Relaxed structures: Fm-3m TbAs(100) on F-43m ZnS(110)

6 cells of TbAs(100) on 5 of ZnS(110), with [01-3] along [1-11]; the film is strained by +3.1% and −2.8% in the plane and +0.2% along its normal. The learned potential PET-MAD placed the film on the substrate, for up to three pairs of terminations. DFT then relaxed up to 6 Å on each side of the interface, with the rest of the substrate held and the rest of the film rigid, and the same atoms of each slab alone.

The interface (24 As, 50 S, 24 Tb and 50 Zn atoms), relaxed in r2SCAN+rVV10:
148
Lattice="-7.595 5.3705 0 -3.7975 -10.7409 0 0 0 43.2" pbc="T T F"
S -7.597 -6.62 7.328
S -3.799 -6.62 7.328
S -7.597 -1.25 7.328
S -3.799 -1.25 7.328
S -7.597 4.121 7.328
Zn -5.699 -7.673 7.893
Zn -9.497 -2.303 7.893
Zn -5.699 -2.303 7.893
Zn -1.902 -2.303 7.893
Zn -5.699 3.068 7.893
Zn -7.593 -5.374 9.268
Zn -3.796 -5.375 9.268
Zn -7.593 -0.004 9.268
Zn -3.796 -0.004 9.268
Zn -7.593 5.366 9.268
S -5.695 -9.398 9.369
S -9.493 -4.027 9.369
S -5.695 -4.027 9.369
S -1.898 -4.027 9.369
S -5.695 1.343 9.369
S -7.594 -6.694 11.226
S -3.796 -6.694 11.226
S -7.594 -1.324 11.226
S -3.796 -1.323 11.226
S -7.594 4.047 11.226
Zn -5.695 -8.045 11.276
Zn -9.493 -2.675 11.276
Zn -5.695 -2.675 11.276
Zn -1.898 -2.675 11.276
Zn -5.695 2.696 11.276
Zn -7.595 -5.37 13.146
Zn -3.797 -5.37 13.146
S -9.494 -4.028 13.146
S -5.696 -4.028 13.146
S -1.899 -4.028 13.146
Zn -7.595 0 13.146
Zn -3.797 0 13.146
Zn 0 0 13.146
S -5.696 1.343 13.146
S -1.899 1.343 13.146
Zn -5.696 -8.056 15.045
S -7.595 -6.713 15.045
S -3.797 -6.713 15.045
Zn -9.494 -2.685 15.045
Zn -5.696 -2.685 15.045
Zn -1.899 -2.685 15.045
S -7.595 -1.343 15.045
S -3.797 -1.343 15.045
Zn -5.696 2.685 15.045
S -7.595 4.028 15.045
Zn -7.595 -5.37 16.944
Zn -3.797 -5.37 16.944
S -9.494 -4.028 16.944
S -5.696 -4.028 16.944
S -1.899 -4.028 16.944
Zn -7.595 0 16.944
Zn -3.797 0 16.944
Zn 0 0 16.944
S -5.696 1.343 16.944
S -1.899 1.343 16.944
Zn -5.696 -8.056 18.843
S -7.595 -6.713 18.843
S -3.797 -6.713 18.843
Zn -9.494 -2.685 18.843
Zn -5.696 -2.685 18.843
Zn -1.899 -2.685 18.843
S -7.595 -1.343 18.843
S -3.797 -1.343 18.843
Zn -5.696 2.685 18.843
S -7.595 4.028 18.843
Zn -7.591 -5.383 20.707
Zn -3.801 -5.309 20.719
S -9.506 -4.086 20.697
S -5.718 -4.002 20.746
S -1.877 -4.007 20.729
Zn -7.573 0.013 20.746
Zn -3.82 0.013 20.74
S -1.884 1.281 20.694
S -5.697 1.375 20.759
Zn -7.592 5.269 20.851
Zn -5.708 -8.077 22.532
S -3.809 -6.792 22.504
Zn -9.43 -2.607 22.451
S -7.649 -6.786 22.601
Zn -1.938 -2.684 22.643
S -3.773 -1.306 22.642
Zn -5.674 -2.608 22.65
S -7.587 -1.265 22.676
Zn -5.749 2.553 22.788
S -7.564 4.02 22.893
Zn -7.567 -4.961 23.901
S -5.633 -9.34 24.429
S -5.598 -4.078 24.434
S -2.219 -4.071 24.44
Zn -3.962 -5.708 24.493
S -9.322 -3.689 24.473
Zn -3.566 -0.128 24.646
Zn -7.836 0.149 24.625
S -5.7 1.033 24.561
Zn -11.187 -5.052 24.672
As -4.569 -6.489 26.899
Tb -3.753 -3.749 26.938
As -2.834 -1.078 26.935
Tb -9.354 -2.135 27.116
Tb -5.663 -9.124 27.151
As -10.475 -4.851 27.181
As -6.583 -2.797 27.243
Tb -5.632 -0.135 27.206
As -8.428 0.53 27.206
As -4.603 2.61 27.238
Tb -7.471 3.242 27.206
Tb -7.473 -5.519 27.261
As -5.601 -9.161 30.046
Tb -4.609 -6.476 29.993
Tb -10.4 -4.722 30.044
As -3.689 -3.799 29.959
As -9.434 -2.058 30.023
Tb -2.789 -1.111 29.998
Tb -8.475 0.636 30.046
As -7.55 3.322 30.027
As -7.476 -5.573 30.055
Tb -6.529 -2.898 30.05
As -5.584 -0.202 30.077
Tb -4.634 2.469 30.055
Tb -5.606 -9.177 32.95
As -4.659 -6.491 32.92
Tb -7.505 -5.597 32.95
As -10.356 -4.701 32.92
Tb -3.708 -3.807 32.95
As -6.558 -2.911 32.92
Tb -9.404 -2.017 32.95
As -2.761 -1.12 32.92
Tb -5.606 -0.227 32.95
As -8.457 0.67 32.92
As -4.659 2.46 32.92
Tb -7.505 3.354 32.95
Tb -4.66 -6.489 35.739
Tb -10.357 -4.699 35.739
Tb -6.559 -2.909 35.739
Tb -2.762 -1.118 35.739
Tb -8.458 0.672 35.739
Tb -4.66 2.462 35.739
As -5.607 -9.175 35.884
As -7.506 -5.595 35.884
As -3.708 -3.805 35.884
As -9.404 -2.015 35.884
As -5.607 -0.224 35.884
As -7.506 3.356 35.884

The strained slab of Fm-3m TbAs(100) alone (24 As and 24 Tb atoms), relaxed in r2SCAN+rVV10:
48
Lattice="-7.595 5.3705 0 -3.7975 -10.7409 0 0 0 22.4" pbc="T T F"
As -4.656 -6.491 6.802
As -10.352 -4.701 6.802
As -6.555 -2.911 6.802
As -2.757 -1.12 6.802
As -8.453 0.67 6.802
As -4.656 2.46 6.802
Tb -5.608 -9.175 6.951
Tb -7.506 -5.595 6.951
Tb -3.709 -3.805 6.951
Tb -9.405 -2.014 6.951
Tb -5.608 -0.224 6.951
Tb -7.506 3.356 6.951
Tb -4.657 -6.492 9.733
Tb -10.353 -4.702 9.733
Tb -6.555 -2.912 9.733
Tb -2.758 -1.122 9.733
Tb -8.454 0.668 9.733
Tb -4.657 2.458 9.733
As -5.606 -9.178 9.774
As -7.505 -5.597 9.774
As -3.707 -3.807 9.774
As -9.403 -2.017 9.774
As -5.606 -0.227 9.774
As -7.505 3.354 9.774
As -4.658 -6.494 12.634
As -10.354 -4.704 12.634
As -6.557 -2.914 12.634
As -2.759 -1.123 12.634
As -8.456 0.667 12.634
As -4.658 2.457 12.634
Tb -5.605 -9.18 12.664
Tb -7.504 -5.6 12.664
Tb -3.707 -3.81 12.664
Tb -9.403 -2.02 12.664
Tb -5.605 -0.229 12.664
Tb -7.504 3.351 12.664
Tb -4.659 -6.492 15.453
Tb -10.355 -4.702 15.453
Tb -6.558 -2.912 15.453
Tb -2.76 -1.121 15.453
Tb -8.457 0.669 15.453
Tb -4.659 2.459 15.453
As -5.606 -9.178 15.598
As -7.504 -5.598 15.598
As -3.707 -3.808 15.598
As -9.403 -2.018 15.598
As -5.606 -0.227 15.598
As -7.504 3.353 15.598
